Relaxed crystal structures

NiRhP (P-62m), relaxed in r2SCAN:
{"group": "P-62m", "cell": {"a": 5.925, "c": 3.501}, "sites": [["Ni", "3f", 0.2589, 0, 0], ["Rh", "3g", 0.6101, 0, 0.5], ["P", "1b", 0, 0, 0.5], ["P", "2c", "1/3", "2/3", 0]]}

Na2NiP (Cmcm), relaxed in r2SCAN:
{"group": "Cmcm", "cell": {"a": 8.621, "b": 6.846, "c": 5.12}, "sites": [["Na", "8g", 0.1729, 0.6455, 0.25], ["Ni", "4a", 0, 0, 0], ["P", "4c", 0, 0.2546, 0.25]]}

KSrNi2P2 (P-3m1), relaxed in r2SCAN:
{"group": "P-3m1", "cell": {"a": 3.839, "c": 9.747}, "sites": [["Sr", "1a", 0, 0, 0], ["K", "1b", 0, 0, 0.5], ["Ni", "2d", "1/3", "2/3", 0.2344], ["P", "2d", "1/3", "2/3", 0.7666]]}

Li2NiP (P63/mmc), relaxed in PBE:
{"group": "P6_3/mmc", "cell": {"a": 3.852, "c": 8.059}, "sites": [["Li", "4f", "1/3", "2/3", 0.5819], ["Ni", "2b", 0, 0, 0.25], ["P", "2c", "1/3", "2/3", 0.25]]}

Na2NiP (P63/mmc), relaxed in r2SCAN:
{"group": "P6_3/mmc", "cell": {"a": 3.779, "c": 15.367}, "sites": [["Na", "4f", "1/3", "2/3", 0.6214], ["Ni", "2b", 0, 0, 0.25], ["P", "2c", "1/3", "2/3", 0.25]]}

BaSrNi2P2 (P-3m1), relaxed in r2SCAN:
{"group": "P-3m1", "cell": {"a": 3.936, "c": 9.35}, "sites": [["Sr", "1a", 0, 0, 0], ["Ba", "1b", 0, 0, 0.5], ["Ni", "2d", "1/3", "2/3", 0.2411], ["P", "2d", "1/3", "2/3", 0.7616]]}
